Relaxed structures from a DFT study of AlCl3 adsorbed on bare zinc-blende ZnS(110)

They can include metastable forms and reference structures, such as a clean host or a free molecule. Learned potentials proposed many of the starting structures, and made any amorphous part.

A slab (1 Al, 3 Cl, 30 S and 30 Zn atoms), relaxed in r2SCAN+rVV10 with the first 24 atoms held:
64
Lattice="11.3905 0 0 0 10.7391 0 0 0 29" pbc="T T F"
S 1.899 3.935 5
S 5.695 3.935 5.001
S 9.492 3.935 5
S 1.899 9.304 5
S 5.695 9.304 5.001
S 9.492 9.304 5
Zn 0 5.002 5.55
Zn 3.797 5.002 5.551
Zn 7.594 5.002 5.551
Zn 0 10.371 5.551
Zn 3.797 10.371 5.551
Zn 7.594 10.371 5.551
S 0 1.351 7.039
S 3.797 1.351 7.039
S 7.594 1.351 7.039
Zn 1.899 2.704 6.959
Zn 5.695 2.704 6.959
Zn 9.492 2.704 6.959
S 0 6.721 7.039
S 3.797 6.72 7.039
S 7.594 6.72 7.039
Zn 1.899 8.074 6.959
Zn 5.695 8.073 6.959
Zn 9.492 8.074 6.959
Zn 0 0.005 8.943
S 1.891 4.003 8.941
S 5.695 4.028 8.913
S 9.5 4.003 8.941
Zn 0 5.386 8.944
Zn 3.775 5.373 8.928
Zn 7.615 5.373 8.928
S 1.893 9.373 8.928
S 5.695 9.375 8.921
S 9.497 9.373 8.928
Zn 3.789 10.726 8.939
Zn 7.602 10.726 8.939
Zn 5.695 2.591 10.735
S 0 1.345 10.847
S 3.785 1.322 10.83
S 7.605 1.322 10.83
S 3.801 6.74 10.811
S 7.589 6.74 10.812
S 0 6.759 10.824
Zn 1.903 2.686 10.905
Zn 9.487 2.686 10.905
Zn 1.91 8.129 10.931
Zn 5.695 8.135 10.916
Zn 9.48 8.129 10.932
Zn 0 5.048 12.296
Zn 3.66 5.069 12.295
Zn 7.729 5.068 12.295
Zn 0 10.369 12.368
Zn 3.832 10.528 12.59
Zn 7.558 10.529 12.591
S 5.694 4.005 12.683
S 1.862 3.927 12.881
S 9.527 3.927 12.881
S 1.913 9.328 12.881
S 5.695 9.273 12.867
S 9.476 9.329 12.881
Cl 3.93 1.402 14.498
Cl 7.456 1.404 14.5
Al 5.692 2.662 14.558
Cl 5.686 3.931 16.218

A slab (1 Al, 3 Cl, 30 S and 30 Zn atoms), relaxed in r2SCAN+rVV10 with the first 24 atoms held:
64
Lattice="11.3905 0 0 0 10.7391 0 0 0 29" pbc="T T F"
S 1.899 3.935 5
S 5.695 3.935 5.001
S 9.492 3.935 5
S 1.899 9.304 5
S 5.695 9.304 5.001
S 9.492 9.304 5
Zn 0 5.002 5.55
Zn 3.797 5.002 5.551
Zn 7.594 5.002 5.551
Zn 0 10.371 5.551
Zn 3.797 10.371 5.551
Zn 7.594 10.371 5.551
S 0 1.351 7.039
S 3.797 1.351 7.039
S 7.594 1.351 7.039
Zn 1.899 2.704 6.959
Zn 5.695 2.704 6.959
Zn 9.492 2.704 6.959
S 0 6.721 7.039
S 3.797 6.72 7.039
S 7.594 6.72 7.039
Zn 1.899 8.074 6.959
Zn 5.695 8.073 6.959
Zn 9.492 8.074 6.959
Zn 0.001 0.005 8.943
S 1.891 4.003 8.941
S 5.696 4.027 8.914
S 9.5 4.003 8.941
Zn 0.001 5.385 8.943
Zn 3.776 5.373 8.928
Zn 7.616 5.372 8.928
S 1.894 9.373 8.928
S 5.696 9.375 8.921
S 9.498 9.373 8.928
Zn 3.79 10.726 8.939
Zn 7.602 10.726 8.939
Zn 5.697 2.591 10.736
S 0.001 1.344 10.847
S 3.787 1.322 10.83
S 7.606 1.321 10.83
S 3.803 6.739 10.811
S 7.59 6.739 10.811
S 0.001 6.758 10.824
Zn 1.904 2.685 10.904
Zn 9.489 2.685 10.904
Zn 1.911 8.128 10.931
Zn 5.696 8.134 10.915
Zn 9.481 8.128 10.931
Zn 0.002 5.047 12.295
Zn 3.663 5.067 12.295
Zn 7.731 5.067 12.295
Zn 0.001 10.368 12.367
Zn 3.834 10.527 12.589
Zn 7.561 10.527 12.59
S 5.697 4.004 12.685
S 1.864 3.926 12.881
S 9.53 3.925 12.881
S 1.915 9.327 12.88
S 5.697 9.272 12.866
S 9.478 9.326 12.88
Cl 3.934 1.401 14.499
Cl 7.461 1.399 14.5
Al 5.698 2.659 14.559
Cl 5.699 3.923 16.223

A slab (30 S and 30 Zn atoms), relaxed in r2SCAN+rVV10 with the first 24 atoms held:
60
Lattice="11.3905 0 0 0 10.7391 0 0 0 25" pbc="T T F"
S 1.899 3.935 5
S 5.695 3.935 5.001
S 9.492 3.935 5
S 1.899 9.304 5
S 5.695 9.304 5.001
S 9.492 9.304 5
Zn 0 5.002 5.55
Zn 3.797 5.002 5.551
Zn 7.594 5.002 5.551
Zn 0 10.371 5.551
Zn 3.797 10.371 5.551
Zn 7.594 10.371 5.551
S 0 1.351 7.039
S 3.797 1.351 7.039
S 7.594 1.351 7.039
Zn 1.899 2.704 6.959
Zn 5.695 2.704 6.959
Zn 9.492 2.704 6.959
S 0 6.721 7.039
S 3.797 6.72 7.039
S 7.594 6.72 7.039
Zn 1.899 8.074 6.959
Zn 5.695 8.073 6.959
Zn 9.492 8.074 6.959
S 1.899 4.003 8.931
S 5.696 4.003 8.932
S 9.493 4.003 8.931
Zn 0.001 5.368 8.932
Zn 3.797 5.367 8.932
Zn 7.595 5.367 8.932
S 1.899 9.373 8.931
S 5.696 9.373 8.931
S 9.493 9.373 8.931
Zn 0.001 10.738 8.932
Zn 3.797 10.737 8.932
Zn 7.595 10.736 8.932
S 0.001 1.352 10.825
S 3.798 1.351 10.824
S 7.595 1.351 10.824
S 0.001 6.722 10.824
S 3.798 6.721 10.824
S 7.595 6.721 10.824
Zn 1.9 2.705 10.904
Zn 5.697 2.704 10.904
Zn 9.492 2.705 10.905
Zn 1.901 8.075 10.904
Zn 5.696 8.075 10.904
Zn 9.492 8.074 10.904
Zn 0.002 5.004 12.31
Zn 3.799 5.002 12.31
Zn 7.595 5.002 12.31
Zn 0.001 10.372 12.31
Zn 3.799 10.371 12.31
Zn 7.595 10.371 12.31
S 1.9 3.937 12.862
S 5.697 3.935 12.862
S 9.494 3.936 12.862
S 1.9 9.305 12.861
S 5.697 9.304 12.861
S 9.494 9.305 12.861
